Relaxed structures: Im-3m Na(100) on Cmcm ZrSi2(010)

4 cells of Na(100) on 5 of ZrSi2(010), with [010] along [10-2]; the film is strained by −1.6% and −2.1% in the plane and +3.1% along its normal. The learned potential PET-MAD placed the film on the substrate, for up to three pairs of terminations. DFT then relaxed up to 6 Å on each side of the interface, with the rest of the substrate held and the rest of the film rigid, and the same atoms of each slab alone.

The interface (Na24Si40Zr20), relaxed in r2SCAN+rVV10:
84
Lattice="-7.3272 3.682 0 -3.6636 -7.3641 0 0 0 40.32" pbc="T T F"
Si -4.582 -5.525 7.341
Si -8.246 -1.843 7.341
Si -4.582 -1.843 7.341
Si -0.919 -1.843 7.341
Si -4.582 1.839 7.341
Zr -10.078 -3.683 7.93
Zr -6.414 -3.683 7.93
Zr -2.751 -3.683 7.93
Zr -6.414 -0.001 7.93
Zr -2.751 -0.001 7.93
Si -6.412 -5.522 10.044
Si -2.748 -5.522 10.044
Si -8.245 -3.681 10.047
Si -4.581 -3.681 10.047
Si -6.412 -1.84 10.044
Si -2.748 -1.84 10.044
Si -8.245 0.001 10.047
Si -4.581 0.001 10.047
Si -0.918 0.001 10.047
Si -6.412 1.842 10.044
Zr -4.58 -5.523 12.195
Zr -8.243 -1.841 12.195
Zr -4.58 -1.841 12.195
Zr -0.916 -1.841 12.195
Zr -4.58 1.841 12.195
Si -10.075 -3.682 12.99
Si -6.411 -3.682 12.99
Si -2.748 -3.682 12.99
Si -6.411 0 12.99
Si -2.748 0 12.99
Si -8.243 -3.682 14.531
Si -4.58 -3.682 14.531
Si -8.243 0 14.531
Si -4.58 0 14.531
Si -0.916 0 14.531
Zr -6.411 -5.523 15.326
Zr -2.748 -5.523 15.326
Zr -6.411 -1.841 15.326
Zr -2.748 -1.841 15.326
Zr -6.411 1.841 15.326
Si -4.577 -5.52 17.462
Si -10.069 -3.67 17.494
Si -6.43 -3.678 17.474
Si -2.73 -3.682 17.475
Si -8.245 -1.842 17.492
Si -4.581 -1.839 17.463
Si -6.414 -0.013 17.492
Si -2.745 -0.001 17.471
Si -8.229 1.831 17.492
Si -4.593 1.852 17.488
Si -6.452 -5.534 19.645
Zr -4.579 -3.675 19.557
Zr -8.251 -3.618 19.627
Zr -8.239 -0.062 19.61
Zr -4.632 -0.022 19.605
Zr -0.856 0.022 19.607
Si -2.701 -1.822 19.727
Si -6.411 1.833 20.357
Si -2.818 -5.4 20.815
Si -6.356 -1.951 20.805
Na -5.637 -5.514 22.38
Na -3.65 -1.883 22.427
Na -9.428 -3.854 22.706
Na -7.321 0.153 22.686
Na -6.462 -2.715 24.119
Na -2.899 -4.677 24.202
Na -4.559 0.834 24.612
Na -1.146 -0.854 24.712
Na -5.574 -5.38 26.683
Na -9.208 -3.665 26.682
Na -3.837 -1.985 26.688
Na -7.466 -0.052 26.677
Na -2.858 -4.611 29.016
Na -6.522 -2.77 29.016
Na -1.027 -0.929 29.016
Na -4.69 0.912 29.016
Na -5.604 -5.531 31.145
Na -9.268 -3.69 31.145
Na -3.772 -1.849 31.145
Na -7.436 -0.008 31.145
Na -2.85 -4.609 33.372
Na -6.513 -2.768 33.372
Na -1.018 -0.927 33.372
Na -4.681 0.914 33.372

The strained slab of Im-3m Na(100) alone (Na24), relaxed in r2SCAN+rVV10:
24
Lattice="-7.3272 3.682 0 -3.6636 -7.3641 0 0 0 24" pbc="T T F"
Na -5.609 -5.524 6.526
Na -9.272 -3.683 6.526
Na -3.777 -1.842 6.526
Na -7.44 -0.001 6.526
Na -2.863 -4.603 8.69
Na -6.527 -2.762 8.69
Na -1.031 -0.921 8.69
Na -4.695 0.92 8.69
Na -5.614 -5.524 10.88
Na -9.277 -3.683 10.88
Na -3.782 -1.842 10.88
Na -7.445 -0.001 10.88
Na -2.868 -4.603 13.07
Na -6.531 -2.762 13.07
Na -1.036 -0.921 13.07
Na -4.699 0.92 13.07
Na -5.613 -5.524 15.199
Na -9.277 -3.683 15.199
Na -3.782 -1.842 15.199
Na -7.445 -0.001 15.199
Na -2.859 -4.602 17.425
Na -6.522 -2.761 17.425
Na -1.027 -0.92 17.425
Na -4.691 0.921 17.425

The interface (Na24Si40Zr20), relaxed in r2SCAN+rVV10:
84
Lattice="-7.3272 3.682 0 -3.6636 -7.3641 0 0 0 40.32" pbc="T T F"
Zr -8.247 -3.683 7.418
Zr -4.583 -3.683 7.418
Zr -8.247 -0.001 7.418
Zr -4.583 -0.001 7.418
Zr -0.92 -0.001 7.418
Si -6.413 -5.526 7.756
Si -2.75 -5.526 7.756
Si -6.413 -1.844 7.756
Si -2.75 -1.844 7.756
Si -6.413 1.838 7.756
Si -4.581 -5.524 9.443
Si -8.244 -1.842 9.443
Si -4.581 -1.842 9.443
Si -0.917 -1.842 9.443
Si -4.581 1.84 9.443
Zr -10.076 -3.684 10.351
Zr -6.413 -3.684 10.351
Zr -2.749 -3.684 10.351
Zr -6.413 -0.002 10.351
Zr -2.749 -0.002 10.351
Si -6.411 -5.523 12.462
Si -2.748 -5.523 12.462
Si -8.243 -3.682 12.464
Si -4.58 -3.682 12.464
Si -6.411 -1.841 12.462
Si -2.748 -1.841 12.462
Si -8.243 0 12.464
Si -4.58 0 12.464
Si -0.916 0 12.464
Si -6.411 1.841 12.462
Zr -4.58 -5.523 14.601
Zr -8.243 -1.841 14.601
Zr -4.58 -1.841 14.601
Zr -0.916 -1.841 14.601
Zr -4.58 1.841 14.601
Si -10.075 -3.682 15.396
Si -6.411 -3.682 15.396
Si -2.748 -3.682 15.396
Si -6.411 0 15.396
Si -2.748 0 15.396
Si -8.242 -3.694 16.948
Si -4.582 -3.685 16.936
Si -8.243 0 16.937
Si -4.584 0.01 16.948
Si -0.917 -0.001 16.944
Zr -6.41 -5.522 17.729
Zr -10.075 -1.847 17.676
Zr -6.413 -1.843 17.691
Zr -2.751 -1.839 17.676
Zr -6.416 1.838 17.732
Si -2.752 -3.685 19.795
Si -10.044 -3.638 19.843
Si -8.241 -1.86 19.83
Si -4.589 -1.829 19.832
Si -2.788 -0.051 19.839
Si -4.521 -5.527 19.888
Si -6.399 -3.685 19.891
Si -0.983 -1.843 19.888
Si -6.43 -0.005 19.895
Si -4.581 1.837 20.018
Na -4.379 -3.482 22.237
Na -8.458 -0.225 22.237
Na -5.857 -6.253 22.395
Na -7.882 -3.434 22.412
Na -4.945 -0.278 22.413
Na -6.95 2.515 22.39
Na -3.399 -5.664 24.716
Na -2.092 -1.761 24.73
Na -4.905 -2.815 26.248
Na -7.912 -0.95 26.241
Na -2.929 1.106 26.302
Na -6.224 2.503 26.296
Na -3.661 -5.563 28.746
Na -7.325 -3.722 28.746
Na -1.829 -1.881 28.746
Na -5.493 -0.04 28.746
Na -4.575 -2.801 30.875
Na -8.239 -0.96 30.875
Na -2.743 0.881 30.875
Na -6.407 2.722 30.875
Na -3.652 -5.561 33.102
Na -7.316 -3.72 33.102
Na -1.82 -1.879 33.102
Na -5.484 -0.038 33.102

The interface (Na24Si40Zr20), relaxed in r2SCAN+rVV10:
84
Lattice="-7.3272 3.682 0 -3.6636 -7.3641 0 0 0 40.32" pbc="T T F"
Si -6.416 -5.528 7.226
Si -2.752 -5.528 7.226
Si -8.241 -3.681 7.228
Si -4.578 -3.681 7.228
Si -6.416 -1.846 7.226
Si -2.752 -1.846 7.226
Si -8.241 0.001 7.228
Si -4.578 0.001 7.228
Si -0.914 0.001 7.228
Si -6.416 1.836 7.226
Zr -4.581 -5.526 9.401
Zr -8.245 -1.844 9.401
Zr -4.581 -1.844 9.401
Zr -0.917 -1.844 9.401
Zr -4.581 1.838 9.401
Si -10.076 -3.684 10.143
Si -6.413 -3.684 10.143
Si -2.749 -3.684 10.143
Si -6.413 -0.002 10.143
Si -2.749 -0.002 10.143
Si -8.243 -3.682 11.701
Si -4.58 -3.682 11.701
Si -8.243 0 11.701
Si -4.58 0 11.701
Si -0.916 0 11.701
Zr -6.411 -5.523 12.496
Zr -2.748 -5.523 12.496
Zr -6.411 -1.841 12.496
Zr -2.748 -1.841 12.496
Zr -6.411 1.841 12.496
Si -4.58 -5.523 14.634
Si -10.075 -3.682 14.632
Si -6.411 -3.682 14.632
Si -2.748 -3.682 14.632
Si -8.243 -1.841 14.634
Si -4.58 -1.841 14.634
Si -0.916 -1.841 14.634
Si -6.411 0 14.632
Si -2.748 0 14.632
Si -4.58 1.841 14.634
Zr -4.576 -3.708 16.736
Zr -4.582 0.026 16.736
Zr -8.225 -3.672 16.765
Zr -8.243 0 16.773
Zr -0.933 -0.01 16.766
Si -6.411 -5.523 17.62
Si -2.766 -5.537 17.614
Si -6.392 1.855 17.614
Si -6.322 -1.837 17.695
Si -2.837 -1.845 17.695
Si -4.588 -5.522 19.204
Si -8.251 -1.842 19.153
Si -8.235 1.842 19.152
Si -4.57 1.84 19.205
Zr -6.332 -3.618 19.741
Zr -2.799 -3.608 19.741
Zr -6.359 -0.074 19.741
Zr -2.827 -0.064 19.741
Zr -10.074 -3.682 19.753
Si -4.579 -1.841 20.861
Na -4.364 -5.122 22.22
Na -7.857 -2.054 22.205
Na -1.296 -1.628 22.203
Na -4.792 1.44 22.22
Na -4.574 -1.841 23.944
Na -10.072 -3.682 24.461
Na -6.407 -5.523 24.739
Na -8.237 -0.001 24.722
Na -3.668 -4.543 26.726
Na -7.264 -2.747 26.726
Na -1.885 -0.936 26.726
Na -5.481 0.861 26.726
Na -6.406 -5.524 29.03
Na -10.07 -3.683 29.03
Na -4.574 -1.841 29.03
Na -8.238 -0.001 29.03
Na -3.657 -4.603 31.159
Na -7.32 -2.762 31.159
Na -1.825 -0.921 31.159
Na -5.488 0.92 31.159
Na -6.397 -5.522 33.386
Na -10.061 -3.681 33.386
Na -4.566 -1.84 33.386
Na -8.229 0.001 33.386
